Relaxed structures from a DFT study of Sb on Al's site in ScAl7N8 (Cm)

They can include metastable forms and reference structures, such as a clean host or a free molecule. Learned potentials proposed many of the starting structures, and made any amorphous part.

A periodic cell (Al27N32SbSc4, charge +2), relaxed in HSE06:
64
Lattice="-5.0116 6.3218 5.4805 5.0116 6.3218 -5.4805 -5.0257 6.3218 -5.484" pbc="T T T"
Al 0.018 11.055 -8.206
N -0.635 9.483 -7.408
Al -2.523 9.476 -7.322
Al -2.446 12.642 -7.303
N -0.534 12.642 -7.297
Al -2.523 15.808 -7.322
Sb -0.007 6.322 -5.465
N 2.014 6.32 -5.466
Al -4.995 9.481 -5.465
N -3.046 9.489 -5.47
N 2.053 9.476 -5.479
Sc -0.001 9.551 -5.493
N -2.981 12.642 -5.49
Al -4.994 15.802 -5.466
N -3.046 15.795 -5.47
Al -2.545 7.924 -4.52
N -0.62 7.879 -4.454
N -5.58 7.978 -4.502
Al 2.592 7.967 -4.507
N -5.612 10.967 -4.512
Al -2.481 11.087 -4.55
N -0.599 11.164 -4.488
Al -2.481 14.197 -4.55
N -5.612 14.317 -4.511
N -5.579 17.306 -4.502
Al -4.975 10.982 -2.786
Al -4.975 14.302 -2.785
N -3.087 4.72 -2.715
Al 0.046 4.74 -2.669
N 1.941 4.752 -2.73
Al -4.994 7.907 -2.726
N -3.088 7.92 -2.715
Al 0.046 7.901 -2.668
N 1.94 7.889 -2.73
N -3.083 11.052 -2.726
Al 0.024 11.079 -2.734
N -3.083 14.232 -2.726
N -0.623 6.32 -1.951
N -5.646 9.479 -1.928
Al -7.533 12.642 -1.87
N -5.576 12.642 -1.904
Al -2.469 12.642 -1.902
N -0.607 12.642 -1.914
Al -2.441 3.156 -1.823
N -0.528 3.152 -1.823
Al -2.517 6.32 -1.843
Al -2.441 9.485 -1.822
N -0.529 9.488 -1.823
Al -4.985 6.32 0.03
N -3.031 6.32 0.012
Sc -0.016 6.32 -0.005
Sc -5.013 9.411 -0.012
N -2.959 9.486 0.001
Sc -9.993 12.642 -0.003
N -7.899 12.642 -0.003
Al -2.467 4.731 0.939
Al -2.467 7.909 0.939
N -5.611 7.798 0.993
Al -7.555 11.038 0.961
Al -2.418 10.995 0.974
N -5.631 11.083 1.026
N -3.081 4.747 2.749
Al -4.987 7.883 2.746
N -3.081 7.893 2.748

A periodic cell (Al27N32SbSc4, charge +1, net moment 1 μB), relaxed in HSE06:
64
Lattice="-5.0116 6.3218 5.4805 5.0116 6.3218 -5.4805 -5.0257 6.3218 -5.484" pbc="T T T"
Al 0.027 11.044 -8.193
N -0.639 9.471 -7.412
Al -2.525 9.476 -7.333
Al -2.451 12.642 -7.314
N -0.539 12.642 -7.307
Al -2.525 15.808 -7.333
Al -4.982 9.483 -5.48
N -3.045 9.491 -5.483
Sc -0.017 9.504 -5.487
N 2.047 9.46 -5.483
N -2.98 12.642 -5.497
Al -4.982 15.801 -5.48
N -3.044 15.793 -5.483
N 2.277 6.32 -5.445
Al -2.483 11.083 -4.558
Al -2.483 14.201 -4.557
Al -2.567 7.904 -4.531
N -5.534 8.013 -4.481
Al 2.637 7.964 -4.507
N -5.621 10.954 -4.546
N -0.602 11.152 -4.517
N -5.621 14.33 -4.545
N -5.534 17.271 -4.481
N -0.668 7.869 -4.428
Al -5.004 11.005 -2.807
Al 0.02 11.068 -2.762
Al -5.004 14.279 -2.807
N -3.088 4.722 -2.705
Al 0.029 4.741 -2.684
N 1.936 4.752 -2.738
Al -4.984 7.918 -2.713
N -3.088 7.918 -2.705
Al 0.029 7.9 -2.683
N 1.936 7.888 -2.738
N -3.093 11.059 -2.734
N -3.093 14.225 -2.734
N -5.681 12.642 -2.06
N -0.577 12.642 -1.972
N -0.618 6.32 -1.936
N -5.65 9.491 -1.932
Al -7.575 12.642 -1.895
Al -2.441 12.642 -1.896
Al -2.447 3.149 -1.826
N -0.533 3.144 -1.826
Al -2.511 6.32 -1.839
Al -2.446 9.492 -1.826
N -0.533 9.497 -1.826
Al -4.993 6.32 0.018
N -3.04 6.32 0.01
Sc -0.017 6.32 0.002
Sc -5.028 9.458 -0.007
N -2.964 9.502 -0.002
N -7.979 12.642 -0.026
Sb -4.989 12.643 -0.04
Sc -0.064 12.642 -0.007
Al -2.474 4.722 0.924
Al -2.474 7.918 0.924
N -5.614 7.81 0.963
Al -2.374 10.998 0.973
Al -7.579 11.058 0.95
N -5.679 11.094 1.052
N -3.102 4.727 2.724
Al -4.991 7.894 2.718
N -3.101 7.913 2.724

A periodic cell (Al27N32SbSc4), relaxed in HSE06:
64
Lattice="-5.0116 6.3218 5.4805 5.0116 6.3218 -5.4805 -5.0257 6.3218 -5.484" pbc="T T T"
Al 0.029 11.028 -8.173
N -0.645 9.456 -7.396
Al -2.531 9.485 -7.34
Al -2.463 12.642 -7.33
N -0.549 12.642 -7.311
Al -2.531 15.799 -7.339
N 2.679 6.322 -5.456
N 2.057 9.447 -5.476
Al -4.975 9.504 -5.48
N -3.055 9.514 -5.494
Sc -0.015 9.462 -5.474
N -2.973 12.642 -5.503
Al -4.976 15.78 -5.481
N -3.056 15.77 -5.495
Al -2.48 11.085 -4.556
Al -2.48 14.2 -4.556
Al -2.637 7.909 -4.527
Al 2.691 7.933 -4.526
N -5.471 8.062 -4.453
N -5.62 10.97 -4.542
N -0.599 11.139 -4.537
N -5.62 14.314 -4.542
N -5.471 17.223 -4.454
N -0.763 7.881 -4.416
N 1.929 4.756 -2.759
N 1.929 7.885 -2.759
Al -5.022 11.035 -2.789
Al 0.029 11.059 -2.781
Al -5.023 14.249 -2.79
N -3.099 4.717 -2.673
Al 0.008 4.742 -2.708
Al -4.982 7.935 -2.692
N -3.098 7.923 -2.674
Al 0.009 7.898 -2.709
N -3.094 11.073 -2.73
N -3.094 14.211 -2.73
N -5.753 12.643 -2.056
N -0.522 12.642 -2.037
N -0.624 6.32 -1.937
N -5.657 9.507 -1.915
Al -7.619 12.642 -1.897
Al -2.393 12.642 -1.858
Al -2.452 3.137 -1.82
N -0.537 3.144 -1.826
Al -2.517 6.32 -1.833
Al -2.452 9.504 -1.82
N -0.538 9.495 -1.829
Al -4.998 6.32 0.014
N -3.045 6.32 0.016
Sc -0.01 6.321 -0.008
Sc -5.026 9.5 0.007
N -2.954 9.516 0.005
N -8 12.642 -0.027
Sb -5.027 12.638 -0.033
Sc -0.145 12.643 -0.01
Al -2.472 4.715 0.923
N -5.611 7.824 0.943
Al -2.472 7.926 0.923
Al -2.321 11.031 0.953
Al -7.651 11.051 0.954
N -5.779 11.076 1.068
N -3.105 4.709 2.713
Al -4.983 7.904 2.7
N -3.105 7.931 2.713

A periodic cell (Al27N32SbSc4, charge -1, net moment 1 μB), relaxed in HSE06:
64
Lattice="-5.0116 6.3218 5.4805 5.0116 6.3218 -5.4805 -5.0257 6.3218 -5.484" pbc="T T T"
Al 0.022 11.035 -8.159
N -0.66 9.466 -7.406
Al -2.535 9.48 -7.336
Al -2.462 12.642 -7.32
N -0.557 12.642 -7.303
Al -2.535 15.804 -7.336
N 2.616 6.32 -5.463
Sc -0.014 9.357 -5.473
Al -4.975 9.482 -5.476
N -3.056 9.494 -5.493
N 2.072 9.45 -5.473
N -2.961 12.642 -5.493
Al -4.975 15.803 -5.475
N -3.056 15.79 -5.492
Sc -5.028 12.642 -5.432
N -5.619 10.939 -4.551
Al -2.458 11.064 -4.571
N -0.58 11.111 -4.562
Al -2.458 14.219 -4.57
N -5.619 14.345 -4.551
Al -2.61 7.884 -4.514
Al 2.678 7.939 -4.524
N -5.48 8.038 -4.446
N -5.48 17.246 -4.446
N -0.778 7.87 -4.335
Al -5.023 11.021 -2.791
Al 0.022 11.049 -2.799
Al -5.023 14.263 -2.791
N -3.11 4.726 -2.656
Al -0.001 4.754 -2.683
N 1.926 4.76 -2.75
Al -4.99 7.927 -2.679
N -3.11 7.914 -2.656
Al -0.001 7.887 -2.682
N 1.926 7.881 -2.749
N -3.082 11.061 -2.75
N -3.082 14.223 -2.749
N -5.775 12.642 -2.2
N -0.534 12.642 -2.057
N -0.615 6.32 -1.868
N -5.671 9.496 -1.925
Al -7.613 12.642 -1.908
Al -2.396 12.642 -1.889
Al -2.446 3.143 -1.818
N -0.535 3.134 -1.813
Al -2.508 6.32 -1.811
Al -2.445 9.497 -1.818
N -0.534 9.507 -1.812
Sb -4.928 12.641 -0.196
Al -4.997 6.32 0.018
N -3.044 6.32 0.031
N -2.94 9.511 0.007
Sc -5.025 9.605 0.007
N -8.033 12.642 -0.043
Sc -0.156 12.642 -0.023
Al -2.472 4.711 0.927
N -5.592 7.851 0.919
Al -2.472 7.929 0.927
Al -2.333 11.023 0.957
Al -7.622 11.078 0.966
N -5.79 11.094 1.145
N -3.117 4.703 2.712
Al -4.99 7.914 2.682
N -3.117 7.937 2.712

A periodic cell (Al27N32SbSc4, charge -2), relaxed in HSE06:
64
Lattice="-5.0116 6.3218 5.4805 5.0116 6.3218 -5.4805 -5.0257 6.3218 -5.484" pbc="T T T"
Al 0.029 11.027 -8.121
N -0.663 9.452 -7.398
Al -2.532 9.479 -7.336
Al -2.465 12.637 -7.302
N -0.563 12.631 -7.285
Al -2.534 15.804 -7.322
N 2.093 9.429 -5.457
Al -4.984 9.47 -5.477
N -3.086 9.5 -5.519
N -2.947 12.639 -5.475
N -3.022 15.809 -5.46
Sc -0.015 9.283 -5.435
Sc -5.015 12.625 -5.387
Al -4.94 15.831 -5.431
Al -2.406 11.031 -4.591
N -0.531 11.129 -4.586
Al -2.434 14.22 -4.559
N -5.588 14.362 -4.553
Al -2.609 7.924 -4.475
Al 2.67 7.916 -4.514
N -5.606 10.909 -4.533
N -5.48 8.011 -4.449
N -5.467 17.269 -4.408
N -0.892 8.194 -4.123
Al -4.983 11.009 -2.753
N -3.025 11.027 -2.791
Al 0.028 11.04 -2.808
Al -5.02 14.269 -2.792
Al 0.011 4.771 -2.669
N 1.935 4.761 -2.749
Al -5.011 7.909 -2.669
N 1.933 7.875 -2.729
N -3.076 14.208 -2.734
N -3.096 4.722 -2.64
N -3.156 7.894 -2.606
Al 0.004 7.925 -2.628
N -5.772 12.649 -2.298
N -0.516 12.647 -2.057
N -5.687 9.472 -1.934
Al -2.371 12.607 -1.913
Al -7.583 12.654 -1.91
Al -2.444 3.134 -1.801
N -0.539 3.136 -1.82
Al -2.493 6.322 -1.795
N -0.597 6.327 -1.83
Al -2.399 9.475 -1.832
N -0.49 9.554 -1.724
Sb -4.805 12.449 -0.289
Al -4.97 6.331 0.025
N -3.013 6.313 0.049
N -2.903 9.493 0.008
Sc -4.985 9.63 -0.027
N -2.395 12.627 0.006
Sc -0.126 12.631 -0.026
N -8.007 12.663 -0.033
Al -2.457 4.691 0.946
N -5.576 7.866 0.919
Al -2.442 7.927 0.932
Al -2.317 11.007 0.958
Al -7.581 11.109 0.985
N -5.751 11.128 1.154
N -3.11 4.705 2.729
Al -4.982 7.922 2.675
N -3.113 7.941 2.709

A periodic cell (Al27N32SbSc4, charge -3, net moment 1 μB), relaxed in HSE06:
64
Lattice="-5.0116 6.3218 5.4805 5.0116 6.3218 -5.4805 -5.0257 6.3218 -5.484" pbc="T T T"
Al 0.011 11.032 -8.128
N -0.676 9.457 -7.415
Al -2.537 9.464 -7.333
Al -2.469 12.639 -7.305
N -0.572 12.639 -7.29
Al -2.538 15.813 -7.332
Sc 0.012 9.271 -5.473
N 2.116 9.442 -5.464
Al -4.963 9.455 -5.453
N -3.069 9.487 -5.511
N -2.945 12.639 -5.481
Al -4.962 15.823 -5.452
N -3.068 15.791 -5.509
N 2.656 6.317 -5.433
Sc -5.015 12.638 -5.385
Al -2.4 11.028 -4.601
N -0.529 11.115 -4.601
Al -2.401 14.248 -4.601
Al -2.595 7.899 -4.481
Al 2.689 7.936 -4.505
N -5.596 10.909 -4.549
N -5.596 14.368 -4.55
N -5.463 8.011 -4.422
N -5.464 17.266 -4.421
N -0.866 8.155 -4.163
Al -4.984 11.017 -2.777
N -3.025 11.014 -2.808
Al 0.012 11.038 -2.819
Al -4.985 14.261 -2.779
N -3.026 14.262 -2.807
N 1.936 4.755 -2.734
N 1.935 7.879 -2.734
N -3.139 4.738 -2.606
Al 0.005 4.725 -2.648
Al -5.002 7.923 -2.648
N -3.141 7.895 -2.605
Al 0.005 7.909 -2.647
N -5.802 12.639 -2.37
N -0.545 12.639 -2.071
N -5.688 9.498 -1.935
Al -7.579 12.639 -1.904
Al -2.419 12.638 -1.919
N -0.512 3.093 -1.754
Al -2.412 3.151 -1.825
Al -2.489 6.317 -1.796
N -0.591 6.317 -1.837
Al -2.411 9.481 -1.827
N -0.51 9.542 -1.752
Sb -4.668 12.635 -0.41
Al -4.958 6.317 0.012
N -3.002 6.317 0.047
N -2.896 9.513 0.016
Sc -4.999 9.684 0.006
N -8.013 12.639 -0.023
Sc -0.139 12.638 -0.036
Al -2.448 4.699 0.941
N -5.541 7.842 0.881
Al -2.447 7.935 0.94
Al -2.322 11.019 0.975
Al -7.605 11.059 0.999
N -5.873 10.812 1.312
N -3.126 4.703 2.715
Al -4.999 7.917 2.661
N -3.126 7.931 2.714

A periodic cell (Al27N32SbSc4, charge -4), relaxed in HSE06:
64
Lattice="-5.0116 6.3218 5.4805 5.0116 6.3218 -5.4805 -5.0257 6.3218 -5.484" pbc="T T T"
Al -0.029 11.038 -8.115
N -0.676 9.445 -7.389
Al -2.539 9.462 -7.314
Al -2.493 12.643 -7.267
N -0.6 12.642 -7.264
Al -2.539 15.823 -7.316
Sc 0.017 9.242 -5.461
Al -4.991 9.423 -5.473
N -3.105 9.485 -5.508
N 2.123 9.461 -5.474
N -3.105 15.799 -5.511
Al -4.989 15.859 -5.477
Sb 0.497 6.335 -5.388
N -2.99 12.643 -5.445
Sc -5.081 12.643 -5.292
N -5.593 10.844 -4.56
Al -2.429 11.02 -4.593
N -0.551 11.106 -4.613
Al -2.426 14.267 -4.593
N -5.595 14.442 -4.56
Al -2.657 7.905 -4.482
Al 2.637 7.913 -4.531
N -5.491 7.98 -4.417
N -5.486 17.302 -4.418
N -0.962 8.214 -4.13
Al -5.009 11.04 -2.777
N -3.055 11.03 -2.78
Al 0.016 11.031 -2.839
Al -5.007 14.246 -2.775
N -3.052 14.256 -2.782
N 1.962 4.748 -2.701
Al 0.017 4.767 -2.679
Al 0.016 7.872 -2.681
N 1.962 7.894 -2.698
N -3.186 4.755 -2.592
Al -5.042 7.926 -2.634
N -3.184 7.89 -2.593
N -5.842 12.643 -2.617
N -0.523 12.643 -2.13
Al -2.393 12.642 -1.971
N -5.687 9.52 -1.909
Al -7.529 12.642 -1.945
N -0.515 3.092 -1.77
Al -2.412 3.173 -1.838
Al -2.503 6.321 -1.787
N -0.601 6.32 -1.803
Al -2.418 9.472 -1.833
N -0.521 9.546 -1.776
N -8.012 12.641 -0.051
N -2.293 12.634 -0.104
Sc -0.142 12.642 -0.072
Al -4.964 6.319 0.022
N -2.894 9.507 0.01
Sc -5.001 9.722 0.023
N -3.001 6.321 0.062
N -5.56 7.853 0.866
Al -2.428 4.699 0.957
Al -2.43 7.943 0.958
Al -2.365 11.045 0.953
Al -7.668 11.056 1
N -5.981 10.721 1.367
Al -4.996 7.933 2.641
N -3.132 4.689 2.715
N -3.132 7.952 2.716

A periodic cell (Al27N32SbSc4, charge +2), relaxed in DD-RSH-CAM:
64
Lattice="-5.0116 6.3218 5.4805 5.0116 6.3218 -5.4805 -5.0257 6.3218 -5.484" pbc="T T T"
Al 0.017 11.054 -8.208
N -0.635 9.483 -7.409
Al -2.522 9.476 -7.323
Al -2.445 12.642 -7.303
N -0.534 12.642 -7.298
Sb -0.007 6.323 -5.464
N 2.012 6.32 -5.465
Al -4.996 9.481 -5.463
N -3.045 9.488 -5.469
N 2.054 9.477 -5.479
Sc -0.001 9.55 -5.493
N -2.979 12.642 -5.49
Al -4.996 15.802 -5.463
N -3.045 15.796 -5.469
Al -2.542 7.923 -4.52
N -0.62 7.879 -4.455
N -5.582 7.978 -4.502
Al 2.592 7.969 -4.506
N -5.612 10.967 -4.511
Al -2.479 11.088 -4.549
N -0.599 11.164 -4.487
Al -2.478 14.196 -4.55
N -5.611 14.317 -4.51
N -5.581 17.305 -4.501
Al -4.976 10.98 -2.787
Al -4.976 14.304 -2.785
N -3.088 4.72 -2.717
Al 0.045 4.741 -2.67
N 1.939 4.751 -2.73
Al -4.995 7.909 -2.728
N -3.089 7.92 -2.717
Al 0.045 7.899 -2.67
N 1.938 7.89 -2.73
N -3.085 11.052 -2.726
Al 0.024 11.081 -2.735
N -3.084 14.232 -2.726
N -0.623 6.32 -1.952
N -5.647 9.479 -1.929
Al -7.532 12.642 -1.869
N -5.576 12.641 -1.901
Al -2.47 12.642 -1.904
N -0.609 12.642 -1.915
Al -2.439 3.156 -1.822
N -0.528 3.153 -1.823
Al -2.517 6.321 -1.844
Al -7.534 9.487 -1.842
Al -2.44 9.485 -1.822
N -0.529 9.488 -1.823
Al -4.987 6.32 0.032
N -3.03 6.32 0.012
Sc -0.014 6.321 -0.006
Sc -5.013 9.411 -0.012
N -2.958 9.485 0.002
Sc -9.994 12.642 -0.003
N -7.9 12.642 -0.002
Al -2.465 4.731 0.939
Al -2.464 7.91 0.939
N -5.61 7.798 0.993
Al -7.553 11.039 0.96
Al -2.418 10.993 0.975
N -5.63 11.084 1.024
N -3.082 4.748 2.749
Al -4.988 7.881 2.745
N -3.082 7.892 2.749

A periodic cell (Al27N32SbSc4, charge +1, net moment 1 μB), relaxed in DD-RSH-CAM:
64
Lattice="-5.0116 6.3218 5.4805 5.0116 6.3218 -5.4805 -5.0257 6.3218 -5.484" pbc="T T T"
Al 0.027 11.043 -8.195
N -0.64 9.472 -7.414
Al -2.526 9.475 -7.334
Al -2.449 12.642 -7.314
N -0.538 12.642 -7.307
Al -2.525 15.809 -7.334
Al -4.983 9.484 -5.477
N -3.044 9.49 -5.482
Sc -0.015 9.504 -5.488
N 2.049 9.461 -5.482
N -2.978 12.642 -5.497
Al -4.982 15.8 -5.477
N -3.044 15.794 -5.482
N 2.279 6.32 -5.441
Al -2.48 11.083 -4.558
Al -2.48 14.2 -4.557
Al -2.564 7.904 -4.53
N -5.535 8.014 -4.481
Al 2.639 7.966 -4.506
N -5.62 10.954 -4.544
N -0.602 11.152 -4.516
N -5.62 14.33 -4.544
N -5.535 17.27 -4.481
N -0.666 7.864 -4.431
Al -5.005 11.004 -2.807
Al 0.018 11.071 -2.762
Al -5.005 14.28 -2.806
N -3.089 4.723 -2.706
Al 0.028 4.742 -2.686
N 1.934 4.752 -2.738
Al -4.984 7.919 -2.715
N -3.089 7.918 -2.706
Al 0.028 7.899 -2.686
N 1.934 7.889 -2.738
N -3.094 11.059 -2.734
N -3.094 14.225 -2.734
N -5.686 12.642 -2.061
N -0.581 12.642 -1.971
N -0.619 6.32 -1.937
N -5.651 9.49 -1.934
Al -7.576 12.642 -1.896
Al -2.443 12.642 -1.895
Al -2.445 3.149 -1.826
N -0.533 3.145 -1.826
Al -2.511 6.32 -1.84
Al -2.444 9.491 -1.827
N -0.532 9.496 -1.826
Al -4.994 6.32 0.021
N -3.04 6.32 0.01
Sc -0.016 6.32 0.002
Sc -5.027 9.458 -0.008
N -2.962 9.501 -0.002
N -7.979 12.642 -0.025
Sb -4.992 12.643 -0.042
Sc -0.065 12.642 -0.006
Al -2.472 4.722 0.925
Al -2.472 7.918 0.925
N -5.613 7.81 0.964
Al -2.373 10.997 0.974
Al -7.575 11.058 0.951
N -5.677 11.099 1.049
N -3.104 4.727 2.725
Al -4.993 7.891 2.718
N -3.104 7.913 2.724

A periodic cell (Al27N32SbSc4), relaxed in DD-RSH-CAM:
64
Lattice="-5.0116 6.3218 5.4805 5.0116 6.3218 -5.4805 -5.0257 6.3218 -5.484" pbc="T T T"
Al 0.03 11.025 -8.175
N -0.646 9.457 -7.395
Al -2.531 9.485 -7.339
Al -2.461 12.642 -7.328
N -0.55 12.642 -7.314
Al -2.532 15.799 -7.339
N 2.686 6.322 -5.458
N 2.06 9.447 -5.477
Al -4.976 9.505 -5.475
N -3.056 9.515 -5.493
Sc -0.013 9.464 -5.475
N -2.97 12.642 -5.5
Al -4.978 15.779 -5.476
N -3.059 15.769 -5.493
Al -2.477 11.085 -4.555
Al -2.478 14.2 -4.555
Al -2.639 7.906 -4.531
Al 2.693 7.931 -4.528
N -5.471 8.065 -4.451
N -5.619 10.975 -4.54
N -0.598 11.139 -4.539
N -5.62 14.31 -4.54
N -5.471 17.22 -4.452
N -0.768 7.892 -4.416
N 1.928 4.756 -2.759
N 1.929 7.884 -2.758
Al -5.022 11.032 -2.789
Al 0.032 11.061 -2.784
Al -5.022 14.253 -2.789
N -3.099 4.717 -2.676
Al 0.007 4.743 -2.708
Al -4.981 7.938 -2.694
N -3.098 7.923 -2.678
Al 0.008 7.897 -2.709
N -3.094 11.072 -2.728
N -3.094 14.213 -2.728
N -5.75 12.643 -2.042
N -0.52 12.642 -2.042
N -0.623 6.32 -1.937
N -5.658 9.506 -1.913
Al -7.618 12.642 -1.891
Al -2.39 12.642 -1.857
Al -2.449 3.139 -1.82
N -0.537 3.144 -1.827
Al -2.516 6.32 -1.837
Al -2.45 9.501 -1.821
N -0.538 9.496 -1.829
Al -4.998 6.32 0.013
N -3.042 6.32 0.013
Sc -0.005 6.321 -0.009
Sc -5.025 9.498 0.006
N -2.951 9.516 0.003
N -8.015 12.641 -0.027
Sb -5.051 12.638 -0.03
Sc -0.152 12.643 -0.011
Al -2.47 4.714 0.923
N -5.61 7.822 0.942
Al -2.47 7.926 0.923
Al -2.32 11.033 0.951
Al -7.654 11.055 0.951
N -5.785 11.066 1.068
N -3.103 4.711 2.713
Al -4.98 7.902 2.697
N -3.103 7.93 2.713

A periodic cell (Al27N32SbSc4, charge -1, net moment 1 μB), relaxed in DD-RSH-CAM:
64
Lattice="-5.0116 6.3218 5.4805 5.0116 6.3218 -5.4805 -5.0257 6.3218 -5.484" pbc="T T T"
Al 0.02 11.03 -8.163
N -0.666 9.465 -7.405
Al -2.54 9.483 -7.337
Al -2.463 12.642 -7.323
N -0.557 12.642 -7.306
Al -2.54 15.801 -7.337
N 2.65 6.32 -5.456
Sc -0.008 9.359 -5.477
Al -4.975 9.487 -5.472
N -3.057 9.496 -5.491
N 2.075 9.45 -5.472
N -2.957 12.642 -5.494
Al -4.975 15.797 -5.472
N -3.057 15.788 -5.491
Sc -5.024 12.642 -5.444
Al -2.455 11.066 -4.569
N -0.579 11.112 -4.561
Al -2.455 14.218 -4.569
Al -2.608 7.887 -4.511
Al 2.682 7.935 -4.525
N -5.616 10.945 -4.545
N -5.615 14.339 -4.545
N -5.48 8.044 -4.447
N -5.48 17.239 -4.447
N -0.779 7.865 -4.343
N 1.923 4.76 -2.751
N 1.923 7.88 -2.75
Al -5.026 11.023 -2.785
N -3.082 11.063 -2.75
Al 0.02 11.051 -2.797
N -3.082 14.22 -2.75
Al -5.026 14.261 -2.785
N -3.115 4.724 -2.657
Al -0.006 4.757 -2.688
Al -4.992 7.932 -2.683
N -3.115 7.916 -2.657
Al -0.006 7.884 -2.688
N -5.788 12.642 -2.187
N -0.534 12.642 -2.054
N -0.624 6.32 -1.873
N -5.678 9.497 -1.925
Al -7.623 12.642 -1.915
Al -2.395 12.642 -1.879
Al -2.447 3.142 -1.817
N -0.537 3.137 -1.813
Al -2.515 6.32 -1.814
Al -2.447 9.498 -1.817
N -0.537 9.504 -1.812
Sb -4.931 12.641 -0.194
Al -4.996 6.32 0.018
N -3.041 6.32 0.031
N -2.936 9.512 0.009
Sc -5.019 9.603 0.003
N -8.021 12.642 -0.042
Sc -0.149 12.642 -0.019
Al -2.469 4.708 0.927
N -5.591 7.851 0.92
Al -2.468 7.932 0.927
Al -2.329 11.027 0.955
Al -7.619 11.075 0.969
N -5.79 11.098 1.137
N -3.12 4.702 2.71
Al -4.992 7.912 2.683
N -3.12 7.938 2.71

A periodic cell (Al27N32SbSc4, charge -2), relaxed in DD-RSH-CAM:
64
Lattice="-5.0116 6.3218 5.4805 5.0116 6.3218 -5.4805 -5.0257 6.3218 -5.484" pbc="T T T"
Al 0.028 11.025 -8.126
N -0.663 9.452 -7.399
Al -2.533 9.48 -7.336
Al -2.463 12.637 -7.304
N -0.563 12.63 -7.287
Al -2.534 15.803 -7.324
N 2.094 9.431 -5.458
Al -4.984 9.473 -5.474
N -3.086 9.503 -5.519
N -2.946 12.639 -5.477
N -3.023 15.807 -5.46
Sc -0.013 9.294 -5.435
Sc -5.015 12.625 -5.395
Al -4.941 15.828 -5.428
Al -2.405 11.033 -4.589
N -0.533 11.134 -4.581
Al -2.433 14.218 -4.559
N -5.586 14.359 -4.55
Al -2.603 7.929 -4.471
Al 2.672 7.915 -4.516
N -5.605 10.912 -4.533
N -5.482 8.015 -4.45
N -5.469 17.265 -4.409
N -0.894 8.205 -4.12
Al -4.987 11.008 -2.754
N -3.025 11.028 -2.791
Al 0.028 11.042 -2.804
Al -5.023 14.266 -2.792
Al 0.008 4.772 -2.674
N 1.933 4.761 -2.75
Al -5.011 7.911 -2.673
N 1.931 7.876 -2.73
N -3.076 14.208 -2.733
N -3.099 4.722 -2.641
N -3.159 7.895 -2.606
Al -0.002 7.928 -2.63
N -5.772 12.647 -2.291
N -0.516 12.648 -2.054
N -5.688 9.47 -1.935
Al -2.368 12.606 -1.911
Al -7.581 12.654 -1.911
Al -2.442 3.134 -1.801
N -0.538 3.136 -1.819
Al -2.497 6.323 -1.796
N -0.601 6.328 -1.836
Al -2.397 9.476 -1.832
N -0.49 9.556 -1.719
Sb -4.81 12.441 -0.294
Al -4.971 6.33 0.026
N -3.013 6.313 0.048
N -2.901 9.491 0.01
Sc -4.982 9.621 -0.028
N -2.391 12.626 0.008
Sc -0.129 12.631 -0.022
N -8.006 12.664 -0.03
Al -2.453 4.691 0.946
N -5.576 7.863 0.922
Al -2.439 7.927 0.934
Al -2.315 11.007 0.957
Al -7.577 11.106 0.986
N -5.749 11.121 1.148
N -3.11 4.705 2.728
Al -4.98 7.919 2.677
N -3.113 7.94 2.709

A periodic cell (Al27N32SbSc4, charge -3, net moment 1 μB), relaxed in DD-RSH-CAM:
64
Lattice="-5.0116 6.3218 5.4805 5.0116 6.3218 -5.4805 -5.0257 6.3218 -5.484" pbc="T T T"
Al 0.01 11.031 -8.132
N -0.677 9.458 -7.416
Al -2.538 9.465 -7.333
Al -2.468 12.639 -7.307
N -0.572 12.639 -7.291
Al -2.538 15.812 -7.333
Sc 0.013 9.279 -5.473
N 2.116 9.443 -5.463
Al -4.964 9.456 -5.451
N -3.07 9.488 -5.511
N -2.945 12.639 -5.483
N -3.069 15.79 -5.509
N 2.658 6.317 -5.432
Sc -5.015 12.638 -5.392
Al -4.962 15.822 -5.449
N -5.596 10.911 -4.55
Al -2.4 11.029 -4.6
N -0.531 11.118 -4.596
Al -2.4 14.247 -4.6
N -5.595 14.367 -4.551
Al -2.588 7.902 -4.479
Al 2.69 7.936 -4.507
N -5.467 8.014 -4.423
N -5.467 17.263 -4.422
N -0.867 8.166 -4.159
Al -4.988 11.016 -2.781
N -3.025 11.015 -2.809
Al 0.014 11.041 -2.817
Al -4.989 14.262 -2.782
N -3.026 14.261 -2.808
N 1.934 4.754 -2.734
Al -5.002 7.924 -2.652
N 1.934 7.879 -2.734
N -3.142 4.737 -2.606
Al 0.001 4.723 -2.649
N -3.144 7.896 -2.605
Al 0.001 7.912 -2.649
N -5.799 12.639 -2.369
N -0.543 12.639 -2.068
N -5.689 9.497 -1.936
Al -7.575 12.639 -1.905
Al -2.414 12.638 -1.92
N -0.511 3.091 -1.75
Al -2.41 3.151 -1.826
Al -2.493 6.317 -1.797
N -0.595 6.317 -1.84
Al -2.408 9.481 -1.827
N -0.51 9.544 -1.748
Sb -4.667 12.635 -0.422
Al -4.96 6.317 0.013
N -3.003 6.317 0.047
N -2.896 9.512 0.017
Sc -4.998 9.676 0.006
N -8.011 12.639 -0.02
Sc -0.14 12.638 -0.031
Al -2.445 4.698 0.941
N -5.543 7.839 0.885
Al -2.445 7.935 0.94
Al -2.322 11.019 0.974
Al -7.598 11.055 1.002
N -5.873 10.801 1.315
N -3.124 4.703 2.714
Al -4.997 7.915 2.664
N -3.124 7.931 2.714
